Relaxed point defects in Cs2Zn3S4 (Ibam)

Each is one defect in a periodic cell, named by the atoms that it adds and removes. Nearby atoms may have rearranged, and its site needn't be the most stable one. Unless it was free, the lattice is the bulk crystal's, which may come from another functional.

Ge in place of one Zn atom (Cs12GeS24Zn17, charge +2), loosely relaxed in r2SCAN:
54
Lattice="0 11.3412 0 8.7486 5.6706 -7.0054 -8.7486 5.6706 -7.0054" pbc="T T T"
S -1.598 15.493 -11.835
S 1.598 18.539 -11.842
S -1.217 9.937 -11.747
S 1.225 12.738 -11.736
Zn 2.918 8.776 -10.624
Zn -2.912 13.906 -10.621
Ge -0.006 11.341 -10.509
Zn -0.001 14.585 -10.507
Zn -2.885 17.014 -10.509
Zn 2.877 17.015 -10.509
Zn 0.001 19.438 -10.51
Zn -2.914 8.775 -10.396
Zn 2.916 13.906 -10.395
S 1.223 9.946 -9.282
S -1.221 12.744 -9.269
S -4.516 9.859 -9.174
S 4.519 12.82 -9.174
S -4.107 15.433 -9.248
S 1.595 15.489 -9.181
S -1.597 18.534 -9.181
S 4.109 18.589 -9.249
Cs 7.158 7.052 -7.147
Cs -7.388 9.972 -7.077
Cs 7.386 12.712 -7.082
Cs -7.16 15.633 -7.149
Cs -4.448 7.025 -7.023
Cs 4.302 9.982 -6.987
Cs -4.299 12.7 -6.99
Cs 4.445 15.658 -7.027
Cs 1.363 7.039 -6.93
Cs -1.591 9.962 -6.863
Cs 1.589 12.727 -6.867
Cs -1.361 15.645 -6.933
S -4.227 4.189 -4.841
S 1.656 4.157 -4.776
S -1.657 7.187 -4.774
S 4.232 7.153 -4.837
S -4.641 9.768 -4.761
S 1.302 9.829 -4.788
S -1.297 12.857 -4.791
S 4.639 12.922 -4.766
Zn 0 3.113 -3.503
Zn -2.944 5.669 -3.503
Zn 2.944 5.669 -3.502
Zn -0.001 8.233 -3.505
Zn -2.94 8.762 -3.476
Zn 2.94 8.759 -3.528
Zn 0.006 11.345 -3.505
Zn -2.938 13.922 -3.531
Zn 2.94 13.924 -3.479
S -1.656 4.154 -2.23
S 1.653 7.184 -2.233
S -1.299 9.831 -2.22
S 1.3 12.859 -2.217

Ge in place of one Zn atom (Cs12GeS24Zn17), relaxed in r2SCAN:
54
Lattice="0 11.3412 0 8.7486 5.6706 -7.0054 -8.7486 5.6706 -7.0054" pbc="T T T"
S -1.927 15.465 -12.058
S -1.252 9.808 -11.793
S 1.665 18.458 -11.753
S 1.206 13.018 -11.662
Zn -2.977 13.893 -10.584
Zn -2.989 16.984 -10.597
Zn -2.906 8.757 -10.5
Zn 2.935 8.771 -10.523
Zn -0.028 11.34 -10.488
Zn 0.018 19.533 -10.512
Zn 2.977 13.961 -10.417
Ge -0.074 14.709 -10.391
Zn 3.042 17.007 -10.427
S -1.63 18.448 -9.274
S -4.524 9.829 -9.202
S 1.281 9.826 -9.239
S -1.36 12.838 -9.238
S 4.611 12.832 -9.221
S -4.199 15.485 -9.217
S 4.271 18.587 -9.208
S 2.027 15.521 -8.928
Cs 7.216 7.054 -7.055
Cs 4.164 9.996 -7.101
Cs -4.453 7.041 -7.004
Cs 1.402 7.036 -7.006
Cs -1.524 9.943 -7.008
Cs -7.372 9.986 -7.017
Cs -4.274 12.704 -6.996
Cs 1.568 12.726 -6.973
Cs 7.371 12.696 -7.009
Cs -7.204 15.628 -6.986
Cs -1.344 15.647 -6.986
Cs 4.627 15.66 -6.897
S -4.193 4.172 -4.817
S 1.635 4.159 -4.784
S -1.601 7.19 -4.821
S 4.141 7.155 -4.814
S -4.512 9.828 -4.807
S 1.296 9.828 -4.797
S -1.262 12.852 -4.807
S 4.509 12.887 -4.802
Zn 0.019 3.107 -3.503
Zn -2.876 5.675 -3.523
Zn 2.9 5.663 -3.484
Zn 0.017 8.227 -3.504
Zn -2.885 8.784 -3.506
Zn 2.912 8.773 -3.498
Zn 0.024 11.341 -3.503
Zn -2.878 13.936 -3.524
Zn 2.91 13.92 -3.476
S -1.594 4.175 -2.226
S 1.629 7.183 -2.181
S -1.257 9.827 -2.21
S 1.293 12.849 -2.184

Ge in place of one Zn atom (Cs12GeS24Zn17, charge -2), loosely relaxed in r2SCAN:
54
Lattice="0 11.3412 0 8.7486 5.6706 -7.0054 -8.7486 5.6706 -7.0054" pbc="T T T"
S 1.576 12.309 -12.116
S -1.971 15.549 -12.149
S -1.288 9.796 -11.748
S 1.636 18.434 -11.681
Zn 1.939 14.304 -11.149
Zn 0.127 11.389 -10.62
Zn -2.775 13.963 -10.597
Zn -2.93 16.968 -10.575
Zn 2.93 8.744 -10.475
Zn -2.94 8.767 -10.468
Zn -0.009 19.546 -10.47
Zn 2.95 16.942 -10.249
Ge 0.005 15.322 -10.093
S -1.044 13.001 -9.375
S 1.267 9.789 -9.2
S -4.152 15.439 -9.197
S -1.686 18.518 -9.218
S 4.302 18.554 -9.167
S -4.558 9.824 -9.137
S 4.633 12.778 -9.072
S 1.931 15.747 -8.56
Cs -7.485 9.975 -7.081
Cs 4.156 9.971 -7.1
Cs 1.634 12.759 -7.117
Cs -7.247 15.436 -7.137
Cs -4.417 6.978 -6.999
Cs -1.531 9.98 -7.029
Cs 7.364 12.726 -6.97
Cs 7.281 7.039 -6.93
Cs 1.384 7.174 -6.857
Cs -4.286 12.696 -6.949
Cs 4.669 15.637 -6.896
Cs -1.323 15.692 -6.911
S -1.254 12.837 -4.852
S -4.168 4.1 -4.767
S 1.653 4.144 -4.755
S -1.686 7.199 -4.797
S -4.744 9.788 -4.752
S 4.491 12.882 -4.755
S 4.235 7.146 -4.74
S 1.306 9.844 -4.739
Zn 0.022 3.078 -3.514
Zn 2.936 5.644 -3.476
Zn -0.073 8.249 -3.504
Zn 2.961 8.749 -3.493
Zn -0.034 11.336 -3.499
Zn -2.865 13.888 -3.508
Zn 2.893 13.894 -3.46
Zn -2.944 5.671 -3.417
Zn -3.164 8.679 -3.447
S -1.378 9.83 -2.276
S -1.571 4.126 -2.226
S 1.591 7.149 -2.246
S 1.269 12.815 -2.19

Ge in place of one Zn atom (Cs12GeS24Zn17, charge -4), loosely relaxed in r2SCAN:
54
Lattice="0 11.3412 0 8.7486 5.6706 -7.0054 -8.7486 5.6706 -7.0054" pbc="T T T"
S 1.818 18.592 -12.159
S -1.56 9.945 -12.012
S -1.879 15.463 -11.983
S 1.108 12.689 -11.924
Zn 2.921 8.658 -10.66
Zn -0.108 11.144 -10.701
Zn 0.063 14.373 -10.679
Zn 3.278 16.848 -10.746
Zn -2.922 8.807 -10.63
Zn -3.059 16.999 -10.624
Zn -2.897 13.898 -10.541
Zn 0.404 18.482 -10.058
Ge 1.245 16.218 -9.753
S 1.176 9.523 -9.395
S -1.312 12.787 -9.288
S -1.883 18.542 -9.307
S 4.336 18.539 -9.329
S 4.745 12.839 -9.175
S -4.266 15.506 -9.228
S -4.496 9.802 -9.135
S 1.515 15.469 -7.668
Cs 1.59 12.388 -7.349
Cs -1.429 9.917 -7.163
Cs 4.26 9.936 -7.184
Cs 4.618 15.636 -7.186
Cs -4.152 12.751 -7.085
Cs -1.555 15.706 -7.109
Cs 7.147 7.044 -7.044
Cs -7.283 15.676 -7.001
Cs 7.447 12.724 -6.887
Cs -4.558 7.057 -6.751
Cs 1.448 7.134 -6.802
Cs -7.276 9.912 -6.79
S -4.041 10.02 -5.098
S 4.401 12.839 -4.886
S -4.117 4.19 -4.761
S -1.517 7.122 -4.841
S 1.316 9.883 -4.787
S -1.15 12.93 -4.815
S 4.169 7.151 -4.736
S 1.663 4.196 -4.56
Zn -2.998 8.717 -3.567
Zn -0.009 8.25 -3.507
Zn 2.901 8.766 -3.504
Zn 0.021 11.375 -3.489
Zn -2.803 13.95 -3.53
Zn 0.072 3.114 -3.386
Zn -2.796 5.693 -3.427
Zn 2.938 13.902 -3.448
Zn 2.939 5.661 -3.344
S -1.262 9.83 -2.268
S 1.61 7.229 -2.161
S -1.536 4.168 -2.122
S 1.331 12.804 -2.121

Ge in place of one Zn atom (Cs12GeS24Zn17, charge -3, atomic moments summing to 0.6 μB), loosely relaxed in r2SCAN:
54
Lattice="0 11.3412 0 8.7486 5.6706 -7.0054 -8.7486 5.6706 -7.0054" pbc="T T T"
S 1.843 18.659 -12.161
S -1.503 9.884 -11.991
S -1.839 15.433 -11.982
S 1.138 12.657 -11.947
Zn 3.221 17.111 -10.816
Zn 2.949 8.787 -10.65
Zn -0.099 11.141 -10.702
Zn 0.06 14.295 -10.747
Zn -2.881 8.758 -10.607
Zn -3.008 16.962 -10.61
Zn -2.88 13.877 -10.526
Zn 0.461 18.627 -10.126
Ge 1.143 16.213 -9.825
S 1.19 9.543 -9.362
S -1.272 12.781 -9.284
S -1.762 18.481 -9.305
S 4.286 18.565 -9.302
S -4.486 9.767 -9.159
S -4.225 15.49 -9.211
S 4.714 12.834 -9.129
S 1.565 15.515 -7.803
Cs 1.592 12.409 -7.289
Cs -1.486 9.912 -7.095
Cs 4.28 9.943 -7.133
Cs -4.15 12.724 -7.127
Cs 4.64 15.607 -7.078
Cs -7.281 15.687 -7.067
Cs 7.146 7.017 -7.046
Cs -1.529 15.67 -7.023
Cs -7.307 9.907 -6.857
Cs 7.45 12.707 -6.918
Cs -4.554 7.062 -6.763
Cs 1.434 7.152 -6.784
S -4.229 10.014 -5.005
S -4.104 4.208 -4.77
S -1.57 7.164 -4.825
S 1.322 9.875 -4.756
S 4.448 12.806 -4.85
S -1.185 12.896 -4.818
S 4.184 7.147 -4.733
S 1.672 4.154 -4.622
Zn -0.025 8.251 -3.493
Zn -3.063 8.738 -3.517
Zn 2.917 8.759 -3.479
Zn 0.008 11.365 -3.481
Zn -2.82 13.938 -3.534
Zn 2.939 13.869 -3.459
Zn 0.065 3.101 -3.417
Zn 2.942 5.633 -3.388
Zn -2.818 5.718 -3.4
S -1.295 9.831 -2.264
S -1.551 4.147 -2.152
S 1.612 7.196 -2.183
S 1.317 12.811 -2.136

Ge in place of one Zn atom (Cs12GeS24Zn17, charge -1, atomic moments summing to 0.4 μB), relaxed in r2SCAN:
54
Lattice="0 11.3412 0 8.7486 5.6706 -7.0054 -8.7486 5.6706 -7.0054" pbc="T T T"
S -2.055 15.556 -12.14
S 1.581 12.599 -11.935
S -1.255 9.831 -11.766
S 1.656 18.431 -11.701
Zn 0.14 11.422 -10.594
Zn -2.907 13.961 -10.611
Zn -3.018 17.007 -10.598
Zn 2.93 8.748 -10.486
Zn -2.931 8.795 -10.496
Zn 2.876 13.836 -10.524
Zn -0.002 19.562 -10.5
Zn 3.056 16.946 -10.408
Ge -0.145 15.224 -10.275
S -1.129 13.036 -9.399
S -1.674 18.498 -9.27
S -4.561 9.836 -9.174
S 1.276 9.802 -9.212
S 4.613 12.825 -9.229
S -4.209 15.485 -9.212
S 4.28 18.54 -9.184
S 2.075 15.414 -8.932
Cs -1.521 9.962 -7.054
Cs 4.133 9.985 -7.132
Cs -4.429 7.011 -7.033
Cs 1.399 6.978 -7.041
Cs -4.281 12.691 -7.018
Cs 1.554 12.732 -6.987
Cs 7.372 12.706 -7.022
Cs -7.189 15.562 -7.011
Cs -1.389 15.638 -6.953
Cs 7.293 7.064 -6.944
Cs 4.661 15.669 -6.905
Cs -7.438 9.879 -6.831
S -4.178 4.103 -4.791
S 1.617 4.171 -4.788
S -1.609 7.169 -4.825
S 4.168 7.156 -4.785
S -4.509 9.822 -4.827
S 1.29 9.802 -4.803
S -1.26 12.83 -4.824
S 4.485 12.929 -4.81
Zn 0.015 3.1 -3.496
Zn -2.894 5.649 -3.508
Zn 2.896 5.661 -3.478
Zn 0 8.211 -3.509
Zn -2.922 8.762 -3.516
Zn 2.916 8.762 -3.492
Zn 0.02 11.329 -3.512
Zn -2.87 13.886 -3.507
Zn 2.894 13.931 -3.479
S -1.599 4.143 -2.216
S 1.612 7.161 -2.188
S -1.273 9.82 -2.229
S 1.285 12.84 -2.201

Ge in place of one Zn atom (Cs12GeS24Zn17, charge +1, atomic moments summing to 0.7 μB), relaxed in r2SCAN:
54
Lattice="0 11.3412 0 8.7486 5.6706 -7.0054 -8.7486 5.6706 -7.0054" pbc="T T T"
S -1.746 15.481 -11.914
S -1.268 9.81 -11.806
S 1.632 18.484 -11.797
S 1.256 12.934 -11.723
Zn -2.908 8.766 -10.502
Zn 2.911 8.769 -10.52
Zn -0.003 11.272 -10.51
Zn -3.01 13.91 -10.549
Zn 3.016 13.908 -10.471
Ge 0 14.538 -10.509
Zn -2.975 17.017 -10.507
Zn 2.978 17.024 -10.52
Zn 0.001 19.525 -10.509
S -1.254 12.932 -9.294
S -4.523 9.847 -9.221
S 1.271 9.812 -9.216
S 4.583 12.846 -9.188
S -4.208 15.483 -9.215
S -1.632 18.48 -9.227
S 4.209 18.53 -9.221
S 1.752 15.48 -9.111
Cs 7.189 7.029 -7.08
Cs -7.367 9.989 -7.084
Cs 4.241 9.965 -7.06
Cs -4.457 7.04 -7.029
Cs 1.371 7.043 -6.989
Cs -1.549 9.952 -6.982
Cs -4.287 12.714 -6.986
Cs 7.383 12.715 -7.027
Cs -7.199 15.625 -7.034
Cs 4.512 15.638 -6.954
Cs 1.565 12.702 -6.935
Cs -1.38 15.661 -6.931
S -4.221 4.175 -4.796
S 1.631 4.154 -4.793
S -1.635 7.19 -4.799
S 4.171 7.176 -4.825
S -4.54 9.814 -4.801
S 1.277 9.83 -4.809
S -1.287 12.85 -4.806
S 4.541 12.859 -4.795
Zn 0.002 3.099 -3.505
Zn -2.902 5.669 -3.501
Zn 2.9 5.67 -3.505
Zn 0 8.231 -3.507
Zn -2.888 8.79 -3.494
Zn 2.889 8.785 -3.515
Zn 0.009 11.344 -3.508
Zn -2.915 13.914 -3.522
Zn 2.917 13.916 -3.492
S -1.628 4.151 -2.218
S 1.631 7.188 -2.21
S -1.27 9.833 -2.205
S 1.292 12.851 -2.203
